Relaxed crystal structures

Ba3O2(O2) (I4mm), relaxed in r2SCAN:
{"group": "I4mm", "cell": {"a": 3.819, "c": 19.218}, "sites": [["Ba", "2a", 0, 0, 0.012], ["Ba", "2a", 0, 0, 0.3251], ["Ba", "2a", 0, 0, 0.6704], ["O", "2a", 0, 0, 0.1497], ["O", "2a", 0, 0, 0.8065], ["O", "2a", 0, 0, 0.4585], ["O", "2a", 0, 0, 0.535]]}
